Relaxed structures from a DFT study of Al(N(CH3)2)(iPr-amd) adsorbed on Al/Co-terminated CoAl(110)

They can include metastable forms and reference structures, such as a clean host or a free molecule. Learned potentials proposed many of the starting structures, and made any amorphous part.

A slab (Al57C10Co56H23N3), relaxed in rev-vdW-DF2 with the first 56 atoms held:
149
Lattice="13.9062 0 0 -4.6354 11.472 0 0 0 25" pbc="T T F"
Al 0 0 6
Al 6.953 0 6
Co 4.635 0.819 6
Co 11.589 0.819 6
Al 2.318 1.639 6
Al 9.271 1.639 6
Co 0 2.458 6
Co 6.953 2.458 6
Al 4.635 3.278 6
Al 11.589 3.278 6
Co 2.318 4.097 6
Co 9.271 4.097 6
Al 0 4.917 6
Al 6.953 4.917 6
Co -2.318 5.736 6
Co 4.635 5.736 6
Al 2.318 6.555 6
Al 9.271 6.555 6
Co 0 7.375 6
Co 6.953 7.375 6
Al -2.318 8.194 6
Al 4.635 8.194 6
Co 2.318 9.014 6
Co 9.271 9.014 6
Al 0 9.833 6
Al 6.953 9.833 6
Co -2.318 10.653 6
Co 4.635 10.653 6
Al 3.477 0 8.007
Al 10.43 0 8.007
Co 1.159 0.819 8.007
Co 8.112 0.819 8.007
Al 5.794 1.639 8.007
Al 12.747 1.639 8.007
Co 3.477 2.458 8.007
Co 10.43 2.458 8.007
Al 1.159 3.278 8.007
Al 8.112 3.278 8.007
Co -1.159 4.097 8.007
Co 5.794 4.097 8.007
Al 3.477 4.917 8.007
Al 10.43 4.917 8.007
Co 1.159 5.736 8.007
Co 8.112 5.736 8.007
Al -1.159 6.555 8.007
Al 5.794 6.555 8.007
Co 3.477 7.375 8.007
Co 10.43 7.375 8.007
Al 1.159 8.194 8.007
Al 8.112 8.194 8.007
Co -1.159 9.014 8.007
Co 5.794 9.014 8.007
Al -3.477 9.833 8.007
Al 3.477 9.833 8.007
Co 1.159 10.653 8.007
Co 8.112 10.653 8.007
Al 6.955 0.001 10.013
Al 13.901 0.002 10.009
Co 4.64 0.816 9.989
Co 11.583 0.822 9.989
Al 2.32 1.642 10.01
Al 9.269 1.641 10.019
Co 0.001 2.455 9.989
Co 6.952 2.459 9.993
Al 4.636 3.279 10.017
Al 11.587 3.277 10.009
Co 2.321 4.097 9.992
Co 9.269 4.099 9.994
Al 0.001 4.91 10.009
Al 6.953 4.917 10.016
Co 4.637 5.738 9.995
Co 11.58 5.742 9.983
Al 2.323 6.555 10.011
Al 9.267 6.553 10.018
Co -0.009 7.392 10.003
Co 6.955 7.375 9.994
Al 4.637 8.196 10.018
Co 2.317 9.018 9.989
Co 9.274 9.004 9.984
Al 6.952 9.833 10.007
Co -2.304 10.636 10.005
Co 4.635 10.653 9.993
Al -2.307 8.202 10.061
Al -0.007 9.827 10.064
Co 1.165 0.818 11.927
Co 8.106 0.818 11.941
Co 3.476 2.463 11.94
Co 10.434 2.474 11.941
Co -1.164 4.077 11.93
Co 5.794 4.104 11.94
Co 1.16 5.74 11.924
Co 8.107 5.733 11.943
Co 3.481 7.373 11.941
Co 5.814 9.018 11.939
Co 8.089 10.652 11.925
Al -1.168 6.513 12.036
Co 10.431 7.375 11.999
Al -3.521 9.84 12.043
Co 1.188 10.672 11.952
Al 3.485 0.02 12.075
Al 10.421 0.013 12.129
Al 12.749 1.63 12.12
Al 5.795 1.655 12.131
Al 1.16 3.277 12.124
Al 8.113 3.274 12.127
Al 3.475 4.918 12.134
Al 10.428 4.936 12.126
Al 5.794 6.562 12.129
Al 1.182 8.195 12.072
Al 8.134 8.186 12.124
Al 3.498 9.83 12.133
Co -1.167 9.005 12.223
Al -2.873 7.82 14.228
N -1.251 8.908 14.319
H -1.105 4.767 14.501
H 0.071 7.247 14.551
H -2.266 10.766 14.59
H 9.085 10.791 14.648
H 7.294 8.945 14.679
H 10.347 3.99 14.842
H 0.813 8.841 14.858
H -0.503 10.828 14.865
C -0.111 8.244 14.977
C -1.41 10.209 14.995
C -1.049 4.802 15.604
N 11.1 6.536 15.731
N 9.877 8.393 15.722
C 9.047 10.724 15.749
C 7.427 8.802 15.764
H -0.776 3.792 15.946
C 10.452 4.151 15.927
H -0.24 5.49 15.886
H 7.272 7.736 15.984
H -0.308 8.127 16.062
H -1.576 10.06 16.08
H 8.214 11.361 16.085
C 11.521 5.215 16.209
C 8.816 9.286 16.202
H -3.925 11.135 16.156
H 9.467 4.445 16.32
H 6.638 9.381 16.27
H 10.734 3.187 16.379
C 10.198 7.275 16.391
H 11.67 5.275 17.304
H 8.844 9.283 17.307
H 8.525 6.747 17.631
C 9.607 6.921 17.726
H 10.064 6.025 18.154
H 9.74 7.753 18.432

A slab (Al57C10Co56H23N3), relaxed in rev-vdW-DF2 with the first 56 atoms held:
149
Lattice="13.9062 0 0 -4.6354 11.472 0 0 0 25" pbc="T T F"
Al 0 0 6
Al 6.953 0 6
Co 4.635 0.819 6
Co 11.589 0.819 6
Al 2.318 1.639 6
Al 9.271 1.639 6
Co 0 2.458 6
Co 6.953 2.458 6
Al 4.635 3.278 6
Al 11.589 3.278 6
Co 2.318 4.097 6
Co 9.271 4.097 6
Al 0 4.917 6
Al 6.953 4.917 6
Co -2.318 5.736 6
Co 4.635 5.736 6
Al 2.318 6.555 6
Al 9.271 6.555 6
Co 0 7.375 6
Co 6.953 7.375 6
Al -2.318 8.194 6
Al 4.635 8.194 6
Co 2.318 9.014 6
Co 9.271 9.014 6
Al 0 9.833 6
Al 6.953 9.833 6
Co -2.318 10.653 6
Co 4.635 10.653 6
Al 3.477 0 8.007
Al 10.43 0 8.007
Co 1.159 0.819 8.007
Co 8.112 0.819 8.007
Al 5.794 1.639 8.007
Al 12.747 1.639 8.007
Co 3.477 2.458 8.007
Co 10.43 2.458 8.007
Al 1.159 3.278 8.007
Al 8.112 3.278 8.007
Co -1.159 4.097 8.007
Co 5.794 4.097 8.007
Al 3.477 4.917 8.007
Al 10.43 4.917 8.007
Co 1.159 5.736 8.007
Co 8.112 5.736 8.007
Al -1.159 6.555 8.007
Al 5.794 6.555 8.007
Co 3.477 7.375 8.007
Co 10.43 7.375 8.007
Al 1.159 8.194 8.007
Al 8.112 8.194 8.007
Co -1.159 9.014 8.007
Co 5.794 9.014 8.007
Al -3.477 9.833 8.007
Al 3.477 9.833 8.007
Co 1.159 10.653 8.007
Co 8.112 10.653 8.007
Al -0.001 -0.001 10.016
Al 6.954 -0.001 10.017
Co 4.639 0.815 9.988
Co 11.586 0.819 9.993
Al 2.318 1.642 10.008
Al 9.268 1.638 10.015
Co -0.004 2.459 9.996
Co 6.955 2.456 9.99
Al 4.635 3.278 10.013
Al 11.585 3.278 10.019
Co 2.328 4.111 10.013
Co 9.268 4.097 9.993
Al -0.006 4.91 10.005
Al 6.952 4.918 10.01
Co -2.315 5.737 9.998
Co 4.622 5.728 10.021
Al 2.322 6.554 10.021
Al 9.273 6.557 10.018
Co 0 7.369 9.987
Co 6.958 7.377 9.993
Al -2.317 8.197 10.015
Al 4.638 8.193 10.009
Co 2.317 9.015 9.99
Co 9.271 9.014 9.997
Al -0.002 9.833 10.011
Al 6.954 9.834 10.015
Co -2.321 10.657 9.991
Co 4.637 10.653 9.993
Co 1.159 0.829 11.938
Co 8.113 0.822 11.943
Co 3.478 2.461 11.92
Co 10.419 2.456 11.938
Co -1.161 4.103 11.945
Co 5.789 4.1 11.924
Co 8.113 5.734 11.94
Co 3.483 7.382 11.927
Co 10.441 7.38 11.943
Co -1.162 9.022 11.934
Co 5.795 9.014 11.936
Co 1.156 10.643 11.938
Co 8.109 10.651 11.942
Co 1.138 5.729 11.956
Al 3.476 0.008 12.12
Al 5.794 1.636 12.118
Al 12.744 1.633 12.107
Al 1.173 3.292 12.087
Al 8.101 3.279 12.13
Al 10.423 4.924 12.111
Al -1.143 6.57 12.133
Al 5.804 6.554 12.097
Al 1.15 8.172 12.098
Al 8.116 8.192 12.134
Al -3.477 9.842 12.134
Al 3.475 9.836 12.119
Al 5.792 11.469 12.132
Al 3.479 4.913 12.46
Al 1.399 5.664 14.267
H 12.083 3.814 14.534
N 3.255 5.053 14.499
H 3.931 7.067 14.636
H 2.888 2.972 14.73
H 1.721 8.846 14.756
H 0.36 2.441 14.922
H -0.785 8.997 14.857
H 5.164 5.842 15.037
C 4.09 6.092 15.13
H 4.537 3.488 15.156
C 3.471 3.776 15.205
N 1.018 7.096 15.524
H 0.082 10.398 15.516
C 12.003 3.962 15.626
C 1.184 8.541 15.676
C -0.131 9.33 15.679
H 11.502 4.928 15.794
N 0.323 5.018 15.775
C 0.171 2.581 16
H 11.36 3.162 16.026
H 3.844 6.191 16.202
H -0.474 1.754 16.329
C -0.51 3.922 16.261
H 3.171 3.859 16.265
C 0.264 6.269 16.261
H 1.13 2.508 16.531
H -0.68 9.236 16.627
H 3.055 8.395 16.789
C 2.094 8.923 16.85
H 2.296 10.005 16.826
H -1.592 6.897 17.122
H -0.626 4.025 17.357
C -0.566 6.663 17.448
H 1.635 8.688 17.822
H -0.158 7.546 17.945
H -0.627 5.842 18.173

A slab (Al57C10Co56H23N3), relaxed in rev-vdW-DF2 with the first 56 atoms held:
149
Lattice="13.9062 0 0 -4.6354 11.472 0 0 0 25" pbc="T T F"
Al 0 0 6
Al 6.953 0 6
Co 4.635 0.819 6
Co 11.589 0.819 6
Al 2.318 1.639 6
Al 9.271 1.639 6
Co 0 2.458 6
Co 6.953 2.458 6
Al 4.635 3.278 6
Al 11.589 3.278 6
Co 2.318 4.097 6
Co 9.271 4.097 6
Al 0 4.917 6
Al 6.953 4.917 6
Co -2.318 5.736 6
Co 4.635 5.736 6
Al 2.318 6.555 6
Al 9.271 6.555 6
Co 0 7.375 6
Co 6.953 7.375 6
Al -2.318 8.194 6
Al 4.635 8.194 6
Co 2.318 9.014 6
Co 9.271 9.014 6
Al 0 9.833 6
Al 6.953 9.833 6
Co -2.318 10.653 6
Co 4.635 10.653 6
Al 3.477 0 8.007
Al 10.43 0 8.007
Co 1.159 0.819 8.007
Co 8.112 0.819 8.007
Al 5.794 1.639 8.007
Al 12.747 1.639 8.007
Co 3.477 2.458 8.007
Co 10.43 2.458 8.007
Al 1.159 3.278 8.007
Al 8.112 3.278 8.007
Co -1.159 4.097 8.007
Co 5.794 4.097 8.007
Al 3.477 4.917 8.007
Al 10.43 4.917 8.007
Co 1.159 5.736 8.007
Co 8.112 5.736 8.007
Al -1.159 6.555 8.007
Al 5.794 6.555 8.007
Co 3.477 7.375 8.007
Co 10.43 7.375 8.007
Al 1.159 8.194 8.007
Al 8.112 8.194 8.007
Co -1.159 9.014 8.007
Co 5.794 9.014 8.007
Al -3.477 9.833 8.007
Al 3.477 9.833 8.007
Co 1.159 10.653 8.007
Co 8.112 10.653 8.007
Al 6.959 0.004 10.013
Al 13.901 0.001 10.012
Co 4.643 0.816 9.98
Co 11.587 0.818 9.995
Al 2.314 1.647 10.008
Al 9.271 1.639 10.017
Co -0.004 2.459 9.994
Co 6.954 2.458 9.994
Al 4.636 3.279 10.011
Al 11.587 3.277 10.017
Co 2.316 4.101 9.991
Co 9.271 4.096 9.993
Al -0.001 4.914 10.012
Al 6.954 4.915 10.02
Co 4.64 5.734 9.991
Co 11.584 5.74 9.989
Al 2.324 6.555 10.012
Al 9.269 6.555 10.013
Co -0.012 7.391 10.007
Co 6.953 7.375 9.994
Al 4.636 8.194 10.009
Co 2.315 9.023 9.982
Co 9.272 9.01 9.99
Al 6.951 9.832 10.018
Co -2.31 10.634 10
Co 4.634 10.653 9.994
Al -2.311 8.199 10.063
Al -0.012 9.824 10.055
Co 1.155 0.821 11.928
Co 8.114 0.821 11.941
Co 3.476 2.48 11.931
Co 10.428 2.452 11.94
Co -1.16 4.093 11.941
Co 5.787 4.083 11.942
Co 1.153 5.743 11.93
Co 8.116 5.739 11.942
Co 3.5 7.377 11.932
Co 5.774 9.01 11.94
Co 8.106 10.656 11.941
Al 3.473 0.046 12.018
Co 10.399 7.358 11.951
Co 1.156 10.655 11.977
Al 5.793 1.621 12.128
Al 12.747 1.639 12.136
Al 1.157 3.283 12.131
Al 8.108 3.281 12.128
Al 3.472 4.929 12.128
Al 10.427 4.902 12.132
Al -1.169 6.537 12.072
Al 5.801 6.544 12.134
Al 1.208 8.196 12.052
Al 8.09 8.199 12.133
Al -3.501 9.837 12.072
Al 3.457 9.838 12.13
Al 5.792 11.466 12.127
Co -1.152 9.023 12.218
Al 0.427 10.332 14.178
N -1.033 9.053 14.312
H 3.507 1.72 14.458
H 0.243 7.355 14.556
H -2.541 10.533 14.603
H -1.488 7.033 14.841
H 2.868 8.051 14.861
H -3.081 8.85 14.876
C -0.683 7.782 14.97
C -2.237 9.554 15.002
H 4.141 10.32 14.969
H 5.687 2.831 15.101
N 4.67 0.338 15.404
C 3.924 1.596 15.482
H 4.208 3.737 15.465
C 4.786 2.839 15.733
N 1.504 10.207 15.803
C 2.789 8.123 15.959
H -0.536 7.943 16.056
H -2.038 9.668 16.085
C 3.963 10.348 16.056
H 2.056 0.701 16.178
H 1.919 7.537 16.285
C 0.965 11.355 16.253
C 2.725 1.534 16.433
H 2.145 2.467 16.361
H 3.694 7.664 16.383
C 2.681 9.58 16.403
H 3.902 11.404 16.356
H 4.834 9.896 16.554
H 5.091 2.941 16.784
H 6.782 1.302 17.345
C 6.007 0.546 17.537
H 3.039 1.413 17.482
H 2.562 9.584 17.504
H 5.153 1.049 18.003
H 1.782 11.286 18.242

A slab (Al57C10Co56H23N3), relaxed in rev-vdW-DF2 with the first 56 atoms held:
149
Lattice="13.9062 0 0 -4.6354 11.472 0 0 0 25" pbc="T T F"
Al 0 0 6
Al 6.953 0 6
Co 4.635 0.819 6
Co 11.589 0.819 6
Al 2.318 1.639 6
Al 9.271 1.639 6
Co 0 2.458 6
Co 6.953 2.458 6
Al 4.635 3.278 6
Al 11.589 3.278 6
Co 2.318 4.097 6
Co 9.271 4.097 6
Al 0 4.917 6
Al 6.953 4.917 6
Co -2.318 5.736 6
Co 4.635 5.736 6
Al 2.318 6.555 6
Al 9.271 6.555 6
Co 0 7.375 6
Co 6.953 7.375 6
Al -2.318 8.194 6
Al 4.635 8.194 6
Co 2.318 9.014 6
Co 9.271 9.014 6
Al 0 9.833 6
Al 6.953 9.833 6
Co -2.318 10.653 6
Co 4.635 10.653 6
Al 3.477 0 8.007
Al 10.43 0 8.007
Co 1.159 0.819 8.007
Co 8.112 0.819 8.007
Al 5.794 1.639 8.007
Al 12.747 1.639 8.007
Co 3.477 2.458 8.007
Co 10.43 2.458 8.007
Al 1.159 3.278 8.007
Al 8.112 3.278 8.007
Co -1.159 4.097 8.007
Co 5.794 4.097 8.007
Al 3.477 4.917 8.007
Al 10.43 4.917 8.007
Co 1.159 5.736 8.007
Co 8.112 5.736 8.007
Al -1.159 6.555 8.007
Al 5.794 6.555 8.007
Co 3.477 7.375 8.007
Co 10.43 7.375 8.007
Al 1.159 8.194 8.007
Al 8.112 8.194 8.007
Co -1.159 9.014 8.007
Co 5.794 9.014 8.007
Al -3.477 9.833 8.007
Al 3.477 9.833 8.007
Co 1.159 10.653 8.007
Co 8.112 10.653 8.007
Al 0 0 10.017
Co 4.637 0.819 9.988
Co 11.588 0.819 9.995
Al 2.319 1.64 10.015
Al 9.27 1.639 10.015
Co 0 2.459 9.997
Co 6.953 2.458 9.994
Al 4.635 3.276 10.011
Al 11.587 3.275 10.019
Co 2.313 4.099 9.988
Co 9.268 4.096 9.993
Al -0.008 4.912 10.001
Al 6.951 4.916 10.018
Co 4.636 5.735 9.991
Co 11.587 5.733 9.992
Al 2.318 6.561 10.021
Al 9.269 6.557 10.016
Co 0.017 7.38 10.011
Co 6.954 7.374 9.994
Al -2.317 8.195 10.008
Al 4.636 8.197 10.009
Co 2.307 9.004 10.021
Co 9.272 9.014 9.996
Al 0.001 9.832 10.014
Al 6.956 9.833 10.016
Co -2.321 10.658 9.989
Co 4.64 10.655 9.992
Al 2.32 11.47 10.012
Co 1.161 0.826 11.942
Co 8.115 0.826 11.94
Co 3.484 2.457 11.935
Co 10.423 2.455 11.94
Co -1.153 4.096 11.94
Co 5.777 4.095 11.94
Co 8.112 5.736 11.942
Co 3.487 7.382 11.927
Co 10.435 7.376 11.939
Co -1.159 9.015 11.92
Co 5.797 9.012 11.936
Co 1.161 10.642 11.927
Co 8.114 10.65 11.942
Co 1.143 5.714 11.952
Al 5.797 1.628 12.126
Al 12.749 1.635 12.121
Al 1.172 3.285 12.127
Al 8.101 3.281 12.132
Al 3.448 4.922 12.103
Al 10.425 4.918 12.101
Al -1.149 6.567 12.069
Al 5.797 6.552 12.118
Al 8.116 8.193 12.135
Al -3.472 9.836 12.129
Al 3.479 9.846 12.1
Al -1.155 11.471 12.115
Al 5.795 11.468 12.132
Al 1.151 8.187 12.462
Al 0.98 5.957 14.261
N 1.188 7.904 14.496
H 3.287 2.933 14.624
H 3.309 7.774 14.593
H 11.836 3.363 14.823
H -2.229 5.862 14.783
H -0.876 8.334 14.77
H 4.314 5.305 14.859
H 2.643 9.367 15.042
C 2.474 8.276 15.113
C 0.098 8.584 15.22
H 0.221 9.68 15.16
N -0.393 5.368 15.513
H 10.357 4.015 15.557
C 3.126 2.907 15.716
C 11.45 3.944 15.675
C -1.846 5.35 15.687
N 1.765 4.982 15.761
H 2.234 2.292 15.904
C 4.202 5.173 15.948
H 3.995 2.405 16.171
H 2.495 7.988 16.18
C 2.972 4.329 16.268
C 0.532 4.745 16.25
H 5.113 4.675 16.31
H 0.089 8.285 16.284
H 4.139 6.167 16.412
H 11.649 3.388 16.602
C -2.33 6.178 16.884
H 10.479 6.253 16.86
H -1.919 7.196 16.851
H 0.164 2.823 17.115
C 0.265 3.871 17.44
H 2.895 4.264 17.37
H -2.048 5.726 17.847
H -0.66 4.159 17.947
H 1.094 3.917 18.157
